Relaxed structures: R-3m BaGeF6(11-20) on Fm-3m SrF2(111)

3 cells of BaGeF6(11-20) on 6 of SrF2(111), with [0001] along [1-21]; the film is strained by +0.2% and −2.7% in the plane and +1.3% along its normal. The learned potential PET-MAD placed the film on the substrate, for up to three pairs of terminations. DFT then relaxed up to 6 Å on each side of the interface, with the rest of the substrate held and the rest of the film rigid, and the same atoms of each slab alone.

The interface (15 Ba, 162 F, 15 Ge and 36 Sr atoms), relaxed in r2SCAN+rVV10:
228
Lattice="0 7.0715 0 -12.2482 0 0 0 0 50.4" pbc="T T F"
F -12.244 0.002 6.594
F -8.161 0.002 6.594
F -4.078 0.002 6.594
F -10.203 3.538 6.594
F -6.12 3.538 6.594
F -2.037 3.538 6.594
Sr -10.205 1.178 7.409
Sr -6.122 1.178 7.409
Sr -2.039 1.178 7.409
Sr -12.246 4.714 7.409
Sr -8.163 4.714 7.409
Sr -4.081 4.714 7.409
F -12.244 2.357 8.248
F -8.162 2.357 8.248
F -4.079 2.357 8.248
F -10.203 5.893 8.248
F -6.12 5.893 8.248
F -2.038 5.893 8.248
F -10.205 1.18 9.886
F -6.123 1.18 9.886
F -2.04 1.18 9.886
F -12.247 4.716 9.886
F -8.164 4.716 9.886
F -4.081 4.716 9.886
Sr -8.168 2.357 10.726
Sr -4.085 2.357 10.726
Sr -0.002 2.357 10.726
Sr -10.209 5.893 10.726
Sr -6.126 5.893 10.726
Sr -2.043 5.893 10.726
F -8.165 0 11.562
F -4.083 0 11.562
F 0 0 11.562
F -10.207 3.536 11.562
F -6.124 3.536 11.562
F -2.041 3.536 11.562
F -8.165 2.357 13.229
F -4.083 2.357 13.229
F 0 2.357 13.229
F -10.207 5.893 13.229
F -6.124 5.893 13.229
F -2.041 5.893 13.229
Sr -8.165 0 14.062
Sr -4.083 0 14.062
Sr 0 0 14.062
Sr -10.207 3.536 14.062
Sr -6.124 3.536 14.062
Sr -2.041 3.536 14.062
F -10.207 1.179 14.896
F -6.124 1.179 14.896
F -2.041 1.179 14.896
F -8.165 4.714 14.896
F -4.083 4.714 14.896
F 0 4.714 14.896
F -8.165 0 16.562
F -4.083 0 16.562
F 0 0 16.562
F -10.207 3.536 16.562
F -6.124 3.536 16.562
F -2.041 3.536 16.562
Sr -10.207 1.179 17.396
Sr -6.124 1.179 17.396
Sr -2.041 1.179 17.396
Sr -8.165 4.714 17.396
Sr -4.083 4.714 17.396
Sr 0 4.714 17.396
F -8.165 2.357 18.229
F -4.083 2.357 18.229
F 0 2.357 18.229
F -10.207 5.893 18.229
F -6.124 5.893 18.229
F -2.041 5.893 18.229
F -10.207 1.179 19.896
F -6.124 1.179 19.896
F -2.041 1.179 19.896
F -8.165 4.714 19.896
F -4.083 4.714 19.896
F 0 4.714 19.896
Sr -12.243 2.329 20.738
Sr -4.104 2.348 20.739
Sr -8.145 2.375 20.738
Sr -10.22 5.905 20.715
Sr -6.121 5.891 20.712
Sr -2.049 5.9 20.713
F -2.05 3.485 21.516
F -8.175 -0.001 21.562
F -4.08 0.017 21.563
F -10.181 3.567 21.563
F -6.126 3.565 21.571
F -0.025 7.044 21.566
F -12.077 2.304 23.232
F -8.025 2.308 23.244
F -2.089 5.724 23.153
F -6.004 5.901 23.16
F -10.323 6.035 23.24
F -4.309 2.382 23.302
F -2.064 1.135 23.913
Sr -2.075 3.449 23.929
Sr -8.221 0.035 24.006
Sr -10.23 3.643 24.012
Sr -4.069 7.035 24.049
Sr -6.139 3.681 24.123
Sr -0.107 6.973 24.089
F -8.199 4.789 24.285
F -0.197 4.582 24.959
F -9.911 1.561 25.245
F -3.774 4.83 25.223
F -6.221 0.425 25.319
F -2.779 2.283 26.275
F -1.603 7.032 26.297
F -5.443 2.637 26.507
F -9.846 4.484 26.458
F -6.889 4.68 26.534
F -11.224 6.689 26.482
F -3.74 0.176 27.43
Ge -2.21 1.127 27.532
F -0.676 2.054 27.507
F -8.974 6.688 27.525
F -7.687 2.433 27.593
Ba -2.29 4.677 27.584
Ge -10.455 5.638 27.693
Ba -10.328 2.1 27.756
Ge -6.267 3.556 27.78
F -11.907 4.596 27.822
Ba -6.329 7.067 27.803
F -4.871 4.684 27.959
F -1.605 0.005 28.81
F -2.874 2.228 28.792
F -5.611 2.418 29.019
F -7.095 4.528 29.034
F -9.683 4.619 28.953
F -11.052 6.778 28.974
F -9.036 2.145 30.155
F -11.749 2.329 30.153
F -0.924 4.506 30.175
F -3.505 4.726 30.186
F -4.93 6.896 30.152
F -7.674 7.061 30.16
F -9.803 0.01 31.406
Ge -8.355 1.072 31.423
F -6.907 2.132 31.403
Ba -4.256 2.272 31.396
F -1.635 2.346 31.388
Ge -0.197 3.425 31.403
F -10.998 4.492 31.396
Ba -8.364 4.607 31.412
F -5.701 4.735 31.371
Ge -4.253 5.797 31.41
F -2.818 6.88 31.413
Ba -0.195 6.95 31.373
F -9.051 2.147 32.674
F -11.742 2.352 32.673
F -0.885 4.505 32.674
F -3.577 4.71 32.673
F -4.968 6.862 32.674
F -7.66 7.067 32.673
F -2.926 2.145 33.822
F -5.623 2.35 33.823
F -7.009 4.502 33.822
F -9.706 4.707 33.823
F -11.092 6.859 33.822
F -1.54 7.064 33.823
Ge -2.233 1.071 35.089
Ba -10.398 2.248 35.088
F -0.818 2.178 35.088
F -7.733 2.324 35.092
Ge -6.316 3.428 35.089
F -4.901 4.535 35.088
Ba -2.233 4.605 35.088
F -11.816 4.681 35.092
Ge -10.398 5.785 35.089
F -8.984 6.892 35.088
Ba -6.315 6.962 35.088
F -3.65 7.038 35.092
F -2.927 2.147 36.355
F -5.618 2.352 36.354
F -7.009 4.505 36.355
F -9.701 4.71 36.354
F -11.092 6.862 36.355
F -1.536 7.067 36.354
F -9.051 2.145 37.503
F -11.747 2.35 37.504
F -0.885 4.502 37.503
F -3.582 4.707 37.504
F -4.968 6.859 37.503
F -7.664 7.064 37.504
F -9.795 0.002 38.787
Ge -8.354 1.071 38.756
F -6.916 2.145 38.766
Ba -4.274 2.248 38.822
F -1.63 2.359 38.787
Ge -0.189 3.429 38.756
F -10.999 4.503 38.766
Ba -8.356 4.605 38.822
F -5.713 4.716 38.787
Ge -4.271 5.786 38.756
F -2.834 6.86 38.766
Ba -0.191 6.963 38.822
F -9.049 2.153 40.019
F -11.731 2.35 40.015
F -0.883 4.51 40.019
F -3.565 4.707 40.015
F -4.966 6.867 40.019
F -7.648 7.064 40.015
F -2.915 2.137 41.267
F -5.667 2.348 41.252
F -6.998 4.494 41.267
F -9.75 4.705 41.252
F -11.08 6.851 41.267
F -1.585 7.063 41.252
Ba -10.399 2.24 42.395
Ba -2.233 4.597 42.395
Ba -6.316 6.954 42.395
F -0.741 2.101 42.531
F -4.824 4.458 42.531
F -8.906 6.816 42.531
F -3.729 0.025 42.563
Ge -2.235 1.064 42.573
F -7.811 2.383 42.563
Ge -6.318 3.421 42.573
F -11.894 4.74 42.563
Ge -10.4 5.778 42.573
F -2.86 2.218 43.764
F -5.665 2.268 43.75
F -9.747 4.625 43.75
F -6.943 4.575 43.764
F -11.025 6.933 43.764
F -1.582 6.982 43.75

The strained slab of R-3m BaGeF6(11-20) alone (15 Ba, 90 F and 15 Ge atoms), relaxed in r2SCAN+rVV10:
120
Lattice="0 7.0715 0 -12.2482 0 0 0 0 30.72" pbc="T T F"
F -2.764 2.249 6.663
F -6.848 4.606 6.662
F -10.929 6.963 6.662
F -5.561 2.31 6.797
F -9.642 4.668 6.796
F -1.477 7.026 6.798
F -3.735 0.044 7.769
F -7.818 2.402 7.771
F -11.899 4.758 7.77
Ge -2.253 1.094 7.909
Ge -6.335 3.451 7.908
Ge -10.417 5.808 7.908
F -0.772 2.136 8.098
Ba -10.404 2.271 8.085
F -4.854 4.492 8.094
Ba -2.237 4.629 8.085
F -8.938 6.85 8.098
Ba -6.321 6.986 8.084
F -3.055 2.161 9.145
F -7.135 4.519 9.146
F -11.22 6.874 9.146
F -1.725 0.021 9.282
F -5.805 2.378 9.28
F -9.886 4.734 9.28
F -8.986 2.176 10.429
F -0.822 4.532 10.429
F -4.904 6.89 10.429
F -7.58 0.016 10.487
F -11.663 2.373 10.487
F -3.497 4.73 10.487
F -9.786 0.025 11.619
Ba -4.277 2.264 11.649
F -1.621 2.381 11.618
Ba -8.36 4.622 11.649
F -5.704 4.738 11.62
Ba -0.194 6.978 11.649
Ge -8.341 1.089 11.716
Ge -0.176 3.445 11.715
Ge -4.259 5.802 11.716
F -6.914 2.171 11.767
F -10.996 4.528 11.765
F -2.831 6.884 11.767
F -9.075 2.14 12.967
F -11.767 2.346 12.967
F -0.91 4.498 12.967
F -3.602 4.703 12.967
F -4.993 6.855 12.967
F -7.684 7.06 12.967
F -2.951 2.138 14.115
F -5.647 2.343 14.117
F -7.034 4.495 14.115
F -9.73 4.7 14.117
F -11.116 6.852 14.115
F -1.565 7.058 14.117
Ge -2.257 1.064 15.383
Ba -10.423 2.241 15.382
F -0.843 2.171 15.382
F -7.758 2.317 15.386
Ge -6.34 3.421 15.383
F -4.926 4.528 15.382
Ba -2.257 4.598 15.382
F -11.84 4.674 15.386
Ge -10.423 5.778 15.383
F -9.008 6.886 15.382
Ba -6.34 6.955 15.382
F -3.675 7.032 15.386
F -2.951 2.14 16.649
F -5.643 2.346 16.648
F -7.034 4.498 16.649
F -9.726 4.703 16.648
F -11.117 6.855 16.649
F -1.56 7.06 16.648
F -9.075 2.138 17.797
F -11.771 2.343 17.798
F -0.91 4.495 17.797
F -3.606 4.7 17.798
F -4.992 6.852 17.797
F -7.689 7.058 17.798
Ge -8.379 1.065 19.05
Ge -0.213 3.422 19.05
Ge -4.296 5.779 19.05
F -6.941 2.139 19.06
Ba -4.298 2.241 19.116
F -1.654 2.352 19.081
F -11.024 4.496 19.06
Ba -8.381 4.599 19.116
F -5.737 4.709 19.081
F -2.858 6.853 19.06
Ba -0.215 6.956 19.116
F -9.82 7.066 19.081
F -9.073 2.146 20.313
F -11.755 2.343 20.309
F -0.908 4.503 20.313
F -3.59 4.7 20.309
F -4.991 6.861 20.313
F -7.672 7.057 20.309
F -5.692 2.341 21.546
F -9.774 4.699 21.546
F -1.609 7.056 21.546
F -2.939 2.13 21.561
F -7.022 4.487 21.561
F -11.105 6.844 21.561
Ba -10.423 2.233 22.688
Ba -2.258 4.59 22.688
Ba -6.34 6.947 22.688
F -0.766 2.095 22.825
F -4.848 4.452 22.825
F -8.931 6.809 22.825
F -3.753 0.019 22.857
Ge -2.259 1.057 22.867
F -7.836 2.376 22.857
Ge -6.342 3.414 22.867
F -11.919 4.733 22.857
Ge -10.425 5.771 22.867
F -5.689 2.261 24.044
F -9.772 4.618 24.044
F -1.607 6.975 24.044
F -2.884 2.212 24.058
F -6.967 4.569 24.058
F -11.05 6.926 24.058
